Relaxed point defects in Ca4Bi2O (I4/mmm)

Each is one defect in a periodic cell, named by the atoms that it adds and removes. Nearby atoms may have rearranged, and its site needn't be the most stable one. Unless it was free, the lattice is the bulk crystal's, which may come from another functional.

One Bi vacancy (Bi13Ca28O7, charge -1, atomic moments summing to 0.5 μB), relaxed in r2SCAN+rVV10:
48
Lattice="9.4293 -4.7146 0 2.3573 7.072 -8.2161 2.3573 7.072 8.2161" pbc="T T T"
Ca 7.07 4.712 -8.184
Bi 4.655 4.735 -5.872
Bi 9.475 4.711 -5.881
Ca 7.081 2.355 -5.557
Ca 7.058 7.076 -5.553
Ca 2.357 7.074 -4.467
Ca 4.767 4.643 -2.66
Ca 9.375 4.798 -2.657
Ca 9.368 -0.104 -2.642
Ca 4.783 9.52 -2.645
Bi 2.374 2.307 -2.325
Bi 7.062 2.322 -2.333
Bi 7.098 7.106 -2.338
Bi 11.78 7.108 -2.323
O 9.431 -0.019 -0.139
Ca 9.459 2.35 -0.138
Ca 2.354 4.708 -0.116
O 4.711 4.707 -0.114
O 9.437 4.717 -0.117
Ca 11.794 4.714 -0.111
Ca 4.693 7.073 -0.141
O 4.716 9.44 -0.142
Ca 9.437 -2.41 0.02
Ca 2.312 -0.015 0.038
Ca 7.071 -0.016 -0.001
Ca 4.697 2.339 -0.004
Ca 7.076 4.713 -0.04
Ca 9.449 7.089 0.002
Ca 7.077 9.439 0.002
Ca 11.833 9.437 0.043
Ca 4.711 11.832 0.017
O 4.704 -0.008 0.101
O 9.44 9.437 0.136
Bi 11.783 2.358 2.214
Bi 2.327 2.367 2.33
Bi 7.099 2.373 2.256
Bi 7.04 7.056 2.27
Bi 11.81 7.06 2.321
Ca 9.451 0.013 2.708
Ca 4.697 4.727 2.681
Ca 9.442 4.698 2.684
Ca 4.688 9.412 2.712
Ca 7.091 2.357 5.484
Ca 2.359 7.068 5.545
Ca 7.059 7.068 5.502
Bi 4.768 4.708 5.898
Bi 9.389 4.707 5.901
O 2.358 7.069 7.888

One Bi vacancy (Bi13Ca28O7, atomic moments summing to 0.3 μB), loosely relaxed in r2SCAN+rVV10:
48
Lattice="9.4293 -4.7146 0 2.3573 7.072 -8.2161 2.3573 7.072 8.2161" pbc="T T T"
Ca 7.076 4.718 -8.184
Bi 4.661 4.738 -5.888
Bi 9.478 4.695 -5.894
Ca 7.083 2.351 -5.57
Ca 7.053 7.081 -5.553
Ca 2.368 7.071 -4.831
Ca 4.79 4.686 -2.669
Ca 9.364 4.759 -2.659
Ca 4.809 9.479 -2.662
Ca 9.337 -0.057 -2.648
Bi 7.055 2.326 -2.336
Bi 2.367 2.379 -2.338
Bi 11.796 7.044 -2.342
Bi 7.119 7.098 -2.338
O 9.426 -0.007 -0.154
O 4.702 4.737 -0.196
O 9.45 4.7 -0.168
O 4.723 9.432 -0.184
Ca 9.425 2.349 -0.09
Ca 2.35 4.708 -0.064
Ca 11.804 4.726 -0.061
Ca 4.727 7.081 -0.1
Ca 9.434 -2.4 0.001
Ca 2.322 0.005 0.026
O 4.702 0.005 0.04
Ca 7.064 -0.011 0.006
Ca 4.706 2.359 -0.015
Ca 7.077 4.715 -0.036
Ca 9.45 7.075 -0.008
Ca 7.087 9.436 0
Ca 11.833 9.425 0.028
Ca 4.722 11.821 -0.009
O 9.449 9.432 0.077
Bi 11.787 2.361 2.208
Bi 2.329 2.371 2.314
Bi 7.088 2.376 2.267
Bi 7.046 7.058 2.274
Bi 11.813 7.061 2.308
Ca 9.441 0.014 2.703
Ca 4.708 4.729 2.712
Ca 9.431 4.698 2.709
Ca 4.709 9.412 2.712
Ca 7.092 2.348 5.479
Ca 2.36 7.074 5.522
Ca 7.071 7.077 5.497
Bi 4.765 4.72 5.908
Bi 9.395 4.698 5.908
O 2.363 7.068 7.885

One O vacancy (Bi14Ca28O6), relaxed in r2SCAN+rVV10:
48
Lattice="9.4293 -4.7146 0 2.3573 7.072 -8.2161 2.3573 7.072 8.2161" pbc="T T T"
Bi 4.709 4.716 -5.909
Bi 9.427 4.712 -5.912
Ca 7.067 2.357 -5.517
Ca 7.072 7.077 -5.519
Ca 2.358 7.073 -5.39
Ca 9.431 0.005 -2.701
Ca 4.72 4.711 -2.689
Ca 9.429 4.714 -2.689
Ca 4.721 9.424 -2.696
Bi 2.355 2.359 -2.301
Bi 7.075 2.356 -2.306
Bi 2.358 7.069 -2.274
Bi 7.074 7.069 -2.313
Bi 11.795 7.068 -2.302
Ca 4.714 -2.357 0
Ca 9.425 -2.29 0
Ca 2.419 0.004 -0.001
O 4.721 0.004 0.002
Ca 7.064 0.006 0
O 9.429 0.01 0.009
Ca 4.72 2.37 0.001
Ca 9.422 2.359 0.002
Ca 2.368 4.721 0.002
O 4.719 4.714 0.001
Ca 7.072 4.715 0
O 9.424 4.715 -0.002
Ca 11.776 4.708 -0.002
Ca 4.721 7.07 -0.002
Ca 9.423 7.06 -0.001
O 4.714 9.419 -0.009
Ca 7.079 9.424 0
O 9.422 9.425 -0.003
Ca 11.724 9.425 0.001
Ca 4.719 11.719 0.001
Bi 2.349 2.362 2.302
Bi 7.069 2.36 2.313
Bi 11.786 2.36 2.272
Bi 7.069 7.074 2.306
Bi 11.789 7.071 2.301
Ca 9.422 0.006 2.696
Ca 4.715 4.716 2.689
Ca 9.423 4.718 2.689
Ca 4.713 9.425 2.701
Ca 2.357 7.071 5.39
Ca 7.071 2.353 5.519
Ca 7.077 7.072 5.517
Bi 4.717 4.718 5.912
Bi 9.434 4.713 5.909

One interstitial O atom (Bi14Ca28O8), loosely relaxed in r2SCAN+rVV10:
50
Lattice="9.4293 -4.7146 0 2.3573 7.072 -8.2161 2.3573 7.072 8.2161" pbc="T T T"
Bi 4.712 4.712 -5.902
Bi 9.426 4.709 -5.903
Ca 7.054 2.365 -5.504
Ca 2.358 7.071 -5.502
Ca 7.068 7.066 -5.54
Ca 4.723 4.721 -2.68
Ca 9.412 4.688 -2.692
Ca 4.759 9.391 -2.704
Ca 9.438 -0.008 -2.546
Bi 11.81 7.058 -2.531
Bi 2.371 2.353 -2.301
Bi 7.066 2.358 -2.3
Bi 2.371 7.075 -2.302
Bi 7.081 7.068 -2.314
O 11.784 7.066 -0.104
Ca 9.415 -2.401 0.001
Ca 2.357 -0.023 0.002
O 4.717 -0.006 0.005
Ca 7.054 -0.001 -0.002
O 9.433 -0.002 0.009
Ca 4.719 2.358 0.005
Ca 9.442 2.396 -0.004
Ca 2.383 4.714 0.003
O 4.719 4.721 0.008
Ca 7.078 4.74 0.001
O 9.433 4.726 -0.045
Ca 11.786 4.777 -0.001
Ca 4.705 7.089 0.008
Ca 9.488 7.074 0.001
O 4.71 9.435 0.004
Ca 7.072 9.429 0.002
O 9.433 9.418 -0.031
Ca 11.785 9.355 0.003
Ca 4.655 11.781 -0.001
Ca 9.442 11.765 -0.002
Bi 2.354 2.355 2.311
Bi 7.074 2.367 2.308
Bi 11.781 2.366 2.31
Bi 7.076 7.073 2.317
Ca 9.42 0.004 2.516
Bi 11.775 7.076 2.517
Ca 4.716 4.725 2.679
Ca 9.421 4.714 2.725
Ca 4.721 9.427 2.704
Ca 7.05 2.375 5.521
Ca 2.391 7.093 5.514
Ca 7.073 7.064 5.538
Bi 4.712 4.714 5.899
Bi 9.432 4.703 5.919
O 2.354 7.055 8.192

One interstitial O atom (Bi14Ca28O8, charge -1, atomic moments summing to 0.7 μB), relaxed in r2SCAN+rVV10:
50
Lattice="9.4293 -4.7146 0 2.3573 7.072 -8.2161 2.3573 7.072 8.2161" pbc="T T T"
Bi 4.719 4.704 -5.902
Bi 9.418 4.695 -5.919
Ca 7.08 2.339 -5.485
Ca 11.769 2.326 -5.489
Ca 7.069 7.061 -5.544
Ca 4.722 4.723 -2.678
Ca 9.443 4.737 -2.7
Bi 11.803 7.057 -2.658
Ca 4.713 9.436 -2.722
Ca 9.438 -0.003 -2.489
Bi 2.373 2.338 -2.294
Bi 7.064 2.373 -2.287
Bi 2.377 7.08 -2.293
Bi 7.065 7.079 -2.321
O 9.43 4.73 -0.052
Ca 9.412 -2.421 0
Ca 2.352 -0.044 -0.004
O 4.72 -0.014 0
Ca 7.051 -0.001 0
O 9.432 -0.002 0.002
Ca 4.719 2.357 0.002
Ca 9.449 2.416 -0.006
Ca 2.384 4.712 0.002
O 4.714 4.727 0.013
Ca 7.082 4.76 -0.004
Ca 11.792 4.825 -0.009
Ca 4.698 7.108 0.007
Ca 9.528 7.076 -0.008
O 11.787 7.069 -0.021
Ca 11.783 9.313 -0.002
O 4.72 9.439 0.016
Ca 7.073 9.429 -0.005
O 9.426 9.415 -0.042
Ca 9.448 11.747 -0.008
Ca 4.618 11.78 -0.005
Bi 2.362 2.337 2.289
Bi 7.07 2.381 2.293
Bi 11.785 2.381 2.29
Bi 7.074 7.081 2.317
Ca 9.427 0.004 2.487
Bi 11.774 7.079 2.646
Ca 4.717 4.726 2.669
Ca 9.44 4.743 2.743
Ca 4.693 9.451 2.707
Ca 7.088 2.332 5.513
Ca 2.352 7.042 5.501
Ca 7.074 7.059 5.544
Bi 4.72 4.702 5.891
Bi 9.43 4.695 5.929
O 2.358 7.052 8.196

One interstitial Ca atom (Bi14Ca29O7), loosely relaxed in r2SCAN+rVV10:
50
Lattice="9.4293 -4.7146 0 2.3573 7.072 -8.2161 2.3573 7.072 8.2161" pbc="T T T"
Bi 4.718 4.728 -5.89
Bi 9.418 4.728 -5.899
Ca 7.066 2.358 -5.56
Ca 2.364 7.087 -5.544
Ca 7.066 7.079 -5.534
Bi 11.798 7.06 -2.782
Ca 4.721 4.694 -2.696
Ca 9.423 4.691 -2.671
Ca 4.727 9.419 -2.669
Ca 9.435 -0.003 -2.447
Bi 7.06 2.342 -2.322
Bi 2.379 2.358 -2.323
Bi 2.378 7.049 -2.323
Bi 7.066 7.051 -2.337
Ca 9.469 -2.376 -0.004
Ca 2.382 0.024 -0.005
O 4.72 0.002 -0.005
Ca 7.032 -0.014 -0.003
O 9.433 -0.004 -0.004
O 0.069 0.063 -0.014
Ca 4.716 2.351 -0.004
Ca 9.398 2.368 -0.004
Ca 11.799 4.512 -0.008
O 9.362 4.648 -0.016
Ca 2.405 4.721 -0.004
O 4.713 4.699 -0.003
Ca 7.047 4.671 -0.004
Ca 4.757 7.052 -0.002
Ca 9.225 7.058 -0.01
Ca 11.771 7.059 -0.005
O 4.77 9.367 -0.013
Ca 7.069 9.43 -0.002
O 9.374 9.475 0.018
Ca 11.785 9.609 0
Ca 4.895 11.793 0.002
Ca 9.399 11.79 -0.004
Bi 7.057 2.347 2.314
Bi 2.373 2.362 2.311
Bi 2.366 7.059 2.315
Bi 7.059 7.054 2.326
Ca 9.433 -0.002 2.441
Ca 4.713 4.695 2.687
Ca 9.418 4.701 2.668
Ca 4.706 9.423 2.669
Bi 11.789 7.077 2.776
Ca 7.082 2.351 5.536
Ca 7.074 7.078 5.525
Ca 2.37 7.078 5.552
Bi 4.729 4.718 5.886
Bi 9.424 4.718 5.897

One Ca vacancy (Bi14Ca27O7), relaxed in r2SCAN+rVV10:
48
Lattice="9.4293 -4.7146 0 2.3573 7.072 -8.2161 2.3573 7.072 8.2161" pbc="T T T"
Ca 7.07 4.717 -8.186
Bi 4.689 4.724 -5.847
Bi 9.429 4.729 -5.846
Ca 7.084 2.338 -5.538
Ca 7.035 7.107 -5.53
Bi 11.584 2.33 -5.318
Ca 9.483 4.653 -2.651
Ca 9.473 0.018 -2.617
Ca 4.714 4.735 -2.628
Ca 4.719 9.437 -2.606
Bi 2.398 2.409 -2.298
Bi 7.117 2.353 -2.308
Bi 11.759 7.021 -2.303
Bi 7.061 7.077 -2.318
O 9.445 -0.004 -0.106
O 4.716 4.719 -0.103
O 4.714 9.432 -0.107
Ca 9.425 -2.431 0.022
Ca 7.087 -0.013 -0.008
Ca 4.706 2.35 0.01
Ca 9.448 2.353 0.018
Ca 2.355 4.707 0.022
Ca 7.079 4.713 -0.02
O 9.446 4.706 -0.048
Ca 11.806 4.715 0.013
Ca 4.706 7.073 -0.002
Ca 9.436 7.075 0.004
Ca 7.071 9.443 0.014
Ca 11.863 9.428 0.03
Ca 4.716 11.865 0.025
Ca 2.27 0.005 0.068
O 4.705 0.006 0.09
O 9.446 9.424 0.112
Bi 7.077 2.354 2.303
Bi 2.362 7.078 2.271
Bi 7.064 7.057 2.311
Bi 2.324 2.396 2.382
Bi 11.797 7.014 2.369
Ca 9.436 0.005 2.749
Ca 9.393 4.688 2.74
Ca 4.74 9.421 2.748
Ca 4.736 4.729 2.764
Ca 7.09 2.362 5.527
Ca 2.369 7.08 5.47
Ca 7.062 7.068 5.548
Bi 4.756 4.696 5.93
Bi 9.402 4.734 5.914
O 2.361 7.078 7.68

One Ca vacancy (Bi14Ca27O7, charge +2), relaxed in r2SCAN+rVV10:
48
Lattice="9.4293 -4.7146 0 2.3573 7.072 -8.2161 2.3573 7.072 8.2161" pbc="T T T"
Ca 7.077 4.716 -8.172
Bi 4.675 4.745 -5.855
Bi 9.465 4.695 -5.851
Ca 7.096 2.329 -5.528
Ca 7.055 7.104 -5.53
Bi 2.421 7.067 -5.098
Ca 4.818 4.615 -2.663
Ca 9.332 4.821 -2.664
Ca 9.326 -0.137 -2.635
Ca 4.809 9.557 -2.629
Bi 7.129 2.326 -2.321
Bi 2.387 2.384 -2.286
Bi 11.769 7.04 -2.28
Bi 7.024 7.116 -2.321
O 9.461 0.018 -0.213
O 4.677 4.741 -0.221
O 9.463 4.693 -0.2
O 4.682 9.41 -0.207
Ca 9.407 -2.435 0.026
Ca 2.305 0.01 0.042
Ca 7.077 -0.032 0.005
Ca 4.73 2.338 -0.011
Ca 9.361 2.355 0.003
Ca 2.339 4.615 0.027
Ca 7.071 4.714 -0.035
Ca 11.796 4.811 0.031
Ca 4.769 7.074 0.006
Ca 9.413 7.092 0.013
Ca 7.066 9.454 0.014
Ca 4.722 11.86 0.029
O 4.715 0.006 0.074
O 9.424 9.428 0.128
Ca 11.837 9.423 0.067
Bi 2.355 7.061 2.166
Bi 7.067 2.374 2.292
Bi 7.063 7.062 2.295
Bi 2.304 2.387 2.383
Bi 11.839 7.039 2.369
Ca 9.398 0.008 2.799
Ca 4.755 4.73 2.82
Ca 9.385 4.691 2.818
Ca 4.722 9.418 2.793
Ca 7.084 2.358 5.52
Ca 11.78 2.355 5.516
Ca 7.074 7.065 5.535
Bi 9.378 4.683 5.943
Bi 4.77 4.722 5.956
O 11.783 2.354 7.793

One Ca vacancy (Bi14Ca27O7, charge +1, atomic moments summing to 0.3 μB), relaxed in r2SCAN+rVV10:
48
Lattice="9.4293 -4.7146 0 2.3573 7.072 -8.2161 2.3573 7.072 8.2161" pbc="T T T"
Ca 7.072 4.714 -8.172
Bi 4.684 4.723 -5.846
Bi 9.451 4.719 -5.842
Ca 7.096 2.329 -5.531
Ca 7.045 7.105 -5.53
Bi 11.775 2.347 -5.24
Ca 9.385 4.764 -2.65
Ca 9.379 -0.085 -2.622
Ca 4.772 4.66 -2.646
Ca 4.773 9.511 -2.61
Bi 7.124 2.339 -2.316
Bi 2.392 2.395 -2.298
Bi 11.759 7.032 -2.293
Bi 7.039 7.094 -2.323
O 9.451 0.01 -0.188
O 4.697 4.732 -0.189
O 9.449 4.7 -0.163
O 4.697 9.42 -0.174
Ca 9.42 -2.435 0.025
Ca 7.081 -0.021 0.004
Ca 4.714 2.344 -0.001
Ca 9.417 2.356 -0.003
Ca 2.345 4.671 0.008
Ca 7.073 4.714 -0.03
Ca 11.8 4.756 0.013
Ca 4.727 7.074 -0.007
Ca 9.426 7.083 0.015
Ca 7.068 9.446 0.015
Ca 4.72 11.867 0.026
Ca 2.286 0.007 0.053
O 4.707 0.007 0.088
O 9.435 9.422 0.135
Ca 11.854 9.424 0.061
Bi 11.784 2.354 2.245
Bi 7.08 2.372 2.298
Bi 7.055 7.053 2.308
Bi 2.318 2.405 2.382
Bi 11.821 7.018 2.373
Ca 9.413 0.006 2.8
Ca 4.745 4.735 2.816
Ca 9.389 4.688 2.799
Ca 4.724 9.42 2.796
Ca 7.083 2.357 5.527
Ca 2.359 7.071 5.49
Ca 7.065 7.067 5.55
Bi 4.766 4.71 5.942
Bi 9.385 4.702 5.934
O 11.783 2.36 7.719
